Relaxed surfaces of Ba2CaWO6 (I4/m)

Miller indices refer to the conventional cell with roughly a = 5.9 Å, c = 8.4 Å. A slab's termination, or an adsorbate's site, needn't be the most stable one. Unless it was free, the lattice is the bulk crystal's, which may come from another functional.

A (110) slab (6 Ba, 3 Ca, 18 O and 3 W atoms), relaxed in r2SCAN+U with the first 10 atoms held:
30
Lattice="5.9503 0 0 -0.0395 5.9501 0 0 0 26.7022" pbc="T T F"
O 1.608 1.619 12.093
Ca 0 0 12.327
O 4.323 1.616 12.327
W 2.955 2.975 12.327
O 1.588 4.334 12.327
O 4.303 4.331 12.561
O 2.791 2.809 14.239
Ba 2.975 0 14.424
Ba -0.02 2.975 14.424
O 0.165 0.166 14.609
O 4.648 4.679 7.762
Ca 2.974 2.994 8.013
O 1.304 1.313 8.246
O 4.617 1.352 8.3
O 1.321 4.626 8.3
W 5.875 5.914 8.354
O 5.694 5.732 10.148
Ba 2.941 0.019 10.173
Ba 0 2.941 10.173
O 3.107 3.128 10.377
O 4.565 4.595 16.304
W 0.01 0.01 16.536
O 4.578 1.356 16.523
O 1.326 4.587 16.523
Ca 2.939 2.959 16.578
O 1.347 1.356 16.745
O 5.762 5.8 18.442
Ba 5.774 3.029 18.477
Ba 2.991 5.794 18.477
O 3.304 3.326 18.785

A (001) slab (6 Ba, 3 Ca, 18 O and 3 W atoms), relaxed in r2SCAN+U with the first 10 atoms held:
30
Lattice="5.9305 0 0 0 5.9305 0 0 0 26.5364" pbc="T T F"
W 0 0 12.121
O 4.413 1.187 12.121
O 1.187 1.517 12.121
Ca 2.965 2.965 12.121
O 4.744 4.413 12.121
O 1.517 4.744 12.121
O 0 0 14.049
Ba 2.965 0 14.232
Ba 0 2.965 14.232
O 2.965 2.965 14.415
Ca 0 0 7.775
O 1.662 1.622 7.937
O 4.308 1.662 7.937
O 1.622 4.269 7.937
O 4.269 4.308 7.937
W 2.965 2.965 8.136
Ba 2.965 0 9.934
Ba 0 2.965 9.934
O 2.965 2.965 9.941
O 0 0 10.155
Ca 0 0 16.417
O 1.821 1.416 16.35
O 4.514 1.821 16.35
W 2.965 2.965 16.358
O 1.416 4.11 16.35
O 4.11 4.514 16.35
Ba 2.965 0 18.342
Ba 0 2.965 18.342
O 2.965 2.965 18.283
O 0 0 18.64

A (101) slab (12 Ba, 6 Ca, 36 O and 6 W atoms), relaxed in r2SCAN+U:
60
Lattice="5.9503 0 0 -0.0395 10.2832 0 0 0 30.3587" pbc="T T F"
Ca 5.898 10.243 8.155
O 4.084 9.658 9.074
O 0.239 1.781 9.201
O 3.279 7.031 9.214
O 1.374 9.06 9.174
O 4.547 4.021 9.291
O 1.339 4.315 9.348
Ba -0.008 6.648 9.313
Ba 2.994 1.871 9.431
W 2.964 8.523 10.224
W 0.025 3.418 10.285
O 4.7 2.428 11.445
O 1.727 7.588 11.379
O 4.459 8 11.353
O 2.76 10.122 11.379
O 1.446 2.705 11.485
O 5.795 4.961 11.473
Ba 2.984 5.104 11.461
Ba 0.052 0.016 11.629
Ca 3.008 1.68 12.797
Ca 0.011 6.847 12.771
Ba 0.028 3.424 13.925
Ba 2.982 8.532 13.928
O 0.208 8.722 14.037
O 4.545 0.598 14.072
O 1.3 0.939 14.1
O 3.186 3.573 14.055
O 1.554 5.765 14.07
O 4.261 6.083 14.083
W 2.995 5.119 15.179
W 0 10.261 15.179
O 5.782 1.516 16.321
O 1.728 4.155 16.276
O 4.436 4.473 16.289
O 2.804 6.664 16.303
O 4.69 9.298 16.258
O 1.444 9.64 16.286
Ba 3.008 1.706 16.431
Ba 0.012 6.814 16.433
Ca 0.028 3.391 17.587
Ca 2.982 8.557 17.561
Ba -0.012 10.222 18.73
Ba 3.006 5.134 18.898
O 0.194 5.277 18.886
O 4.544 7.533 18.874
O 1.29 7.81 18.914
O 3.23 0.116 18.98
O 1.53 2.238 19.006
O 4.263 2.65 18.98
W 3.026 1.715 20.135
W 0.015 6.82 20.074
Ba 2.996 8.367 20.928
Ba 0.047 3.59 21.046
O 4.651 5.923 21.011
O 2.71 3.207 21.145
O 1.442 6.217 21.068
O 4.615 1.178 21.185
O 5.751 8.457 21.157
O 1.906 0.579 21.285
Ca 0.052 10.278 22.203

A (112) slab (8 Ba, 4 Ca, 24 O and 4 W atoms), relaxed in r2SCAN+U with the first 16 atoms held:
40
Lattice="5.9503 0 0 0 8.3869 0 0 0 27.4425" pbc="T T F"
O 0.204 2.282 12.068
Ca 0.04 0 12.234
Ba 3.015 2.097 12.234
W 0.04 4.193 12.234
Ba 3.015 6.29 12.234
O 5.825 6.105 12.399
O 4.642 3.96 13.59
O 1.407 4.193 13.592
O 1.667 0 13.85
O 4.382 0.234 13.852
O 3.199 6.475 15.043
W 3.034 0 15.209
Ba 0.059 2.097 15.209
Ca 3.034 4.193 15.209
Ba 0.059 6.29 15.209
O 2.87 1.912 15.375
O 4.444 0.115 8.054
O 1.548 8.362 8.063
W 3.003 8.378 9.138
O 3.124 6.431 9.248
Ba 0.044 1.81 9.379
O 2.892 1.956 9.4
Ca 2.999 4.203 9.395
Ba 0.008 6.582 9.37
O 4.379 0.016 10.688
O 1.65 8.242 10.694
O 4.638 4.186 10.826
O 1.358 4.411 10.813
O 4.386 0.007 16.617
O 1.716 8.17 16.629
O 1.423 4.338 16.748
O 4.645 4.177 16.754
O 0.182 2.237 18.042
Ca 0.075 8.378 18.047
Ba 3.03 2.384 18.064
Ba 3.066 5.998 18.072
O 5.9 6.149 18.194
W 0.071 4.202 18.304
O 4.58 4.079 19.389
O 1.526 4.218 19.379
